Relaxed surfaces of AuZn2InSe4 (I-42m)

Miller indices refer to the conventional cell with roughly a = 5.9 Å, c = 11.7 Å. A slab's termination, or an adsorbate's site, needn't be the most stable one. Unless it was free, the lattice is the bulk crystal's, which may come from another functional.

A (101) slab (4 Au, 4 In, 16 Se and 8 Zn atoms), relaxed in r2SCAN with the first 14 atoms held:
32
Lattice="5.843 0 0 0 13.1187 0 0 0 24.8029" pbc="T T F"
Se 1.462 3.191 10.39
Se 4.383 9.751 10.39
Zn 0 1.328 11.094
Zn 2.921 7.887 11.094
Se 4.381 6.023 11.799
Se 1.46 12.582 11.799
Au 2.921 3.957 12.401
Au 0 10.516 12.401
Se 4.381 1.891 13.004
Se 1.46 8.45 13.004
Zn 2.921 0.027 13.709
Zn 0 6.586 13.709
Se 1.462 4.722 14.413
Se 4.383 11.282 14.413
Se 1.645 10.879 7.642
Se 4.465 4.704 7.666
Au 0.081 12.619 8.15
Zn 3.273 3.18 8.87
Zn 0.458 9.276 9.027
Se 1.681 7.248 9.077
Se 4.275 0.895 9.215
In 5.839 5.357 9.698
In 2.893 11.83 9.74
In 5.814 2.643 15.063
In 2.918 9.116 15.105
Se 1.353 0.46 15.588
Se 4.603 7.225 15.726
Zn 3.379 5.198 15.776
Zn 0.351 11.293 15.933
Au 3.002 1.854 16.653
Se 1.544 9.77 17.137
Se 4.566 3.594 17.161

A (101) slab with O added as an adsorbate (4 Au, 4 In, 1 O, 16 Se and 8 Zn atoms), relaxed in r2SCAN with the first 21 atoms held:
33
Lattice="5.843 0 0 0 13.1187 0 0 0 24.8029" pbc="T T F"
Se 4.465 4.704 6.416
Se 1.645 10.879 6.392
Au 0.081 12.619 6.9
Zn 3.273 3.18 7.62
Se 1.681 7.248 7.827
Zn 0.458 9.276 7.777
Se 4.275 0.895 7.965
In 5.839 5.357 8.448
In 2.893 11.83 8.49
Se 1.462 3.191 9.14
Se 4.383 9.751 9.14
Zn 0 1.328 9.844
Zn 2.921 7.887 9.844
Se 4.381 6.023 10.549
Se 1.46 12.582 10.549
Au 2.921 3.957 11.151
Au 0 10.516 11.151
Se 4.381 1.891 11.754
Se 1.46 8.45 11.754
Zn 2.921 0.027 12.459
Zn 0 6.586 12.459
Se 4.162 11.164 13.038
Se 1.375 4.665 13.121
O 1.387 12.878 13.679
In 5.634 2.721 13.927
In 2.894 9.011 13.915
Zn 0.505 11.099 13.928
Zn 3.233 5.251 14.503
Se 4.598 7.18 14.486
Se 0.856 0.648 15.167
Au 2.693 2.081 15.642
Se 1.302 9.809 15.674
Se 4.391 3.743 15.989

A (101) slab with O added as an adsorbate (4 Au, 4 In, 1 O, 16 Se and 8 Zn atoms), relaxed in r2SCAN with the first 21 atoms held:
33
Lattice="5.843 0 0 0 13.1187 0 0 0 24.8029" pbc="T T F"
Se 4.465 4.704 6.416
Se 1.645 10.879 6.392
Au 0.081 12.619 6.9
Zn 3.273 3.18 7.62
Se 1.681 7.248 7.827
Zn 0.458 9.276 7.777
Se 4.275 0.895 7.965
In 5.839 5.357 8.448
In 2.893 11.83 8.49
Se 1.462 3.191 9.14
Se 4.383 9.751 9.14
Zn 0 1.328 9.844
Zn 2.921 7.887 9.844
Se 4.381 6.023 10.549
Se 1.46 12.582 10.549
Au 2.921 3.957 11.151
Au 0 10.516 11.151
Se 4.381 1.891 11.754
Se 1.46 8.45 11.754
Zn 2.921 0.027 12.459
Zn 0 6.586 12.459
Se 1.3 4.587 13.038
Se 4.262 11.173 13.119
In 5.741 2.5 13.887
In 2.881 8.975 13.922
Se 1.407 0.424 14.37
Se 4.788 7.309 14.535
O 1.849 5.126 14.634
Zn 0.29 11.214 14.563
Zn 3.694 5.273 14.984
Au 3.078 1.85 15.42
Se 1.543 9.833 15.891
Se 4.762 3.434 16.111

A (101) slab with O added as an adsorbate (4 Au, 4 In, 1 O, 16 Se and 8 Zn atoms), relaxed in r2SCAN with the first 21 atoms held:
33
Lattice="5.843 0 0 0 13.1187 0 0 0 24.8029" pbc="T T F"
Se 4.465 4.704 6.416
Se 1.645 10.879 6.392
Au 0.081 12.619 6.9
Zn 3.273 3.18 7.62
Se 1.681 7.248 7.827
Zn 0.458 9.276 7.777
Se 4.275 0.895 7.965
In 5.839 5.357 8.448
In 2.893 11.83 8.49
Se 1.462 3.191 9.14
Se 4.383 9.751 9.14
Zn 0 1.328 9.844
Zn 2.921 7.887 9.844
Se 4.381 6.023 10.549
Se 1.46 12.582 10.549
Au 2.921 3.957 11.151
Au 0 10.516 11.151
Se 4.381 1.891 11.754
Se 1.46 8.45 11.754
Zn 2.921 0.027 12.459
Zn 0 6.586 12.459
Se 1.306 4.612 13.089
Se 4.134 11.114 13.098
O 4.059 6.652 13.507
In 5.815 2.512 13.833
In 3.342 8.607 13.778
Zn 0.551 11.025 13.797
Zn 3.408 5.034 14.144
Se 1.311 0.311 14.353
Se 5.707 7.985 15.068
Au 2.965 1.808 15.297
Se 1.529 9.656 15.489
Se 4.463 3.622 15.786

A (101) slab with O added as an adsorbate (4 Au, 4 In, 1 O, 16 Se and 8 Zn atoms), relaxed in r2SCAN with the first 21 atoms held:
33
Lattice="5.843 0 0 0 13.1187 0 0 0 24.8029" pbc="T T F"
Se 4.465 4.704 6.416
Se 1.645 10.879 6.392
Au 0.081 12.619 6.9
Zn 3.273 3.18 7.62
Se 1.681 7.248 7.827
Zn 0.458 9.276 7.777
Se 4.275 0.895 7.965
In 5.839 5.357 8.448
In 2.893 11.83 8.49
Se 1.462 3.191 9.14
Se 4.383 9.751 9.14
Zn 0 1.328 9.844
Zn 2.921 7.887 9.844
Se 4.381 6.023 10.549
Se 1.46 12.582 10.549
Au 2.921 3.957 11.151
Au 0 10.516 11.151
Se 4.381 1.891 11.754
Se 1.46 8.45 11.754
Zn 2.921 0.027 12.459
Zn 0 6.586 12.459
Se 1.427 4.695 13.104
Se 4.221 11.14 13.101
In 0.062 2.568 13.779
In 2.848 8.99 13.916
Se 1.314 0.317 14.295
Se 4.561 7.121 14.5
Zn 0.227 11.146 14.562
Zn 3.124 5.234 14.707
Au 2.666 1.87 15.566
O 5.535 3.397 15.63
Se 1.417 9.698 15.877
Se 3.947 3.687 16.408

A (101) slab with S added as an adsorbate (4 Au, 4 In, 1 S, 16 Se and 8 Zn atoms), relaxed in r2SCAN with the first 21 atoms held:
33
Lattice="5.843 0 0 0 13.1187 0 0 0 24.8029" pbc="T T F"
Se 4.465 4.704 6.416
Se 1.645 10.879 6.392
Au 0.081 12.619 6.9
Zn 3.273 3.18 7.62
Se 1.681 7.248 7.827
Zn 0.458 9.276 7.777
Se 4.275 0.895 7.965
In 5.839 5.357 8.448
In 2.893 11.83 8.49
Se 1.462 3.191 9.14
Se 4.383 9.751 9.14
Zn 0 1.328 9.844
Zn 2.921 7.887 9.844
Se 4.381 6.023 10.549
Se 1.46 12.582 10.549
Au 2.921 3.957 11.151
Au 0 10.516 11.151
Se 4.381 1.891 11.754
Se 1.46 8.45 11.754
Zn 2.921 0.027 12.459
Zn 0 6.586 12.459
Se 1.375 4.665 13.134
Se 4.378 11.22 13.066
In 5.795 2.579 13.829
In 2.971 9.141 13.798
Se 1.415 0.56 14.358
Zn 3.296 4.981 14.514
Se 4.486 7.094 14.49
Zn 5.673 11.92 15.027
Se 4.351 3.255 15.856
Au 3.714 0.836 15.958
Se 1.976 10.447 15.959
S 3.791 11.719 16.618

A (101) slab with S added as an adsorbate (4 Au, 4 In, 1 S, 16 Se and 8 Zn atoms), relaxed in r2SCAN with the first 21 atoms held:
33
Lattice="5.843 0 0 0 13.1187 0 0 0 24.8029" pbc="T T F"
Se 4.465 4.704 6.416
Se 1.645 10.879 6.392
Au 0.081 12.619 6.9
Zn 3.273 3.18 7.62
Se 1.681 7.248 7.827
Zn 0.458 9.276 7.777
Se 4.275 0.895 7.965
In 5.839 5.357 8.448
In 2.893 11.83 8.49
Se 1.462 3.191 9.14
Se 4.383 9.751 9.14
Zn 0 1.328 9.844
Zn 2.921 7.887 9.844
Se 4.381 6.023 10.549
Se 1.46 12.582 10.549
Au 2.921 3.957 11.151
Au 0 10.516 11.151
Se 4.381 1.891 11.754
Se 1.46 8.45 11.754
Zn 2.921 0.027 12.459
Zn 0 6.586 12.459
Se 4.369 11.23 13.085
Se 1.402 4.682 13.15
In 2.944 9.157 13.759
In 5.821 2.561 13.859
Se 1.197 0.302 14.329
Zn 3.344 5.154 14.48
Se 4.555 7.224 14.471
Au 2.84 1.75 15.345
Zn 5.494 11.423 15.278
Se 4.426 3.496 15.861
Se 1.89 10.147 15.99
S 3.643 11.382 16.704

A (101) slab with S added as an adsorbate (4 Au, 4 In, 1 S, 16 Se and 8 Zn atoms), relaxed in r2SCAN with the first 21 atoms held:
33
Lattice="5.843 0 0 0 13.1187 0 0 0 24.8029" pbc="T T F"
Se 4.465 4.704 6.416
Se 1.645 10.879 6.392
Au 0.081 12.619 6.9
Zn 3.273 3.18 7.62
Se 1.681 7.248 7.827
Zn 0.458 9.276 7.777
Se 4.275 0.895 7.965
In 5.839 5.357 8.448
In 2.893 11.83 8.49
Se 1.462 3.191 9.14
Se 4.383 9.751 9.14
Zn 0 1.328 9.844
Zn 2.921 7.887 9.844
Se 4.381 6.023 10.549
Se 1.46 12.582 10.549
Au 2.921 3.957 11.151
Au 0 10.516 11.151
Se 4.381 1.891 11.754
Se 1.46 8.45 11.754
Zn 2.921 0.027 12.459
Zn 0 6.586 12.459
Se 4.252 11.195 13.052
Se 1.417 4.656 13.154
In 5.823 2.556 13.836
In 2.874 9.047 13.889
Se 1.28 0.327 14.337
Zn 3.373 5.095 14.47
Se 4.577 7.142 14.468
Zn 5.543 11.578 15.01
Au 2.921 1.741 15.395
Se 4.501 3.48 15.892
S 2.352 10.162 16.023
Se 0.224 10.103 16.689

A (101) slab with S added as an adsorbate (4 Au, 4 In, 1 S, 16 Se and 8 Zn atoms), relaxed in r2SCAN with the first 21 atoms held:
33
Lattice="5.843 0 0 0 13.1187 0 0 0 24.8029" pbc="T T F"
Se 4.465 4.704 6.416
Se 1.645 10.879 6.392
Au 0.081 12.619 6.9
Zn 3.273 3.18 7.62
Se 1.681 7.248 7.827
Zn 0.458 9.276 7.777
Se 4.275 0.895 7.965
In 5.839 5.357 8.448
In 2.893 11.83 8.49
Se 1.462 3.191 9.14
Se 4.383 9.751 9.14
Zn 0 1.328 9.844
Zn 2.921 7.887 9.844
Se 4.381 6.023 10.549
Se 1.46 12.582 10.549
Au 2.921 3.957 11.151
Au 0 10.516 11.151
Se 4.381 1.891 11.754
Se 1.46 8.45 11.754
Zn 2.921 0.027 12.459
Zn 0 6.586 12.459
Se 4.199 11.149 13.084
Se 1.438 4.656 13.162
In 5.818 2.559 13.836
In 2.809 9.03 13.926
Se 1.277 0.348 14.269
Zn 3.316 5.174 14.524
Se 4.569 7.191 14.476
Zn 0.206 11.213 14.553
Se 4.88 3.864 15.911
Se 1.371 9.745 15.871
Au 2.687 1.285 15.96
S 4.062 2.383 17.361

A (101) slab (4 Au, 4 In, 16 Se and 8 Zn atoms), relaxed in r2SCAN with the first 21 atoms held:
32
Lattice="5.843 0 0 0 13.1187 0 0 0 24.8029" pbc="T T F"
Se 4.465 4.704 6.416
Se 1.645 10.879 6.392
Au 0.081 12.619 6.9
Zn 3.273 3.18 7.62
Se 1.681 7.248 7.827
Zn 0.458 9.276 7.777
Se 4.275 0.895 7.965
In 5.839 5.357 8.448
In 2.893 11.83 8.49
Se 1.462 3.191 9.14
Se 4.383 9.751 9.14
Zn 0 1.328 9.844
Zn 2.921 7.887 9.844
Se 4.381 6.023 10.549
Se 1.46 12.582 10.549
Au 2.921 3.957 11.151
Au 0 10.516 11.151
Se 4.381 1.891 11.754
Se 1.46 8.45 11.754
Zn 2.921 0.027 12.459
Zn 0 6.586 12.459
Se 4.224 11.158 13.107
Se 1.411 4.66 13.152
In 5.795 2.576 13.841
In 2.834 9.008 13.919
Se 1.302 0.374 14.323
Zn 3.341 5.117 14.497
Se 4.563 7.152 14.487
Zn 0.229 11.189 14.575
Au 2.938 1.783 15.395
Se 4.506 3.52 15.911
Se 1.411 9.728 15.883
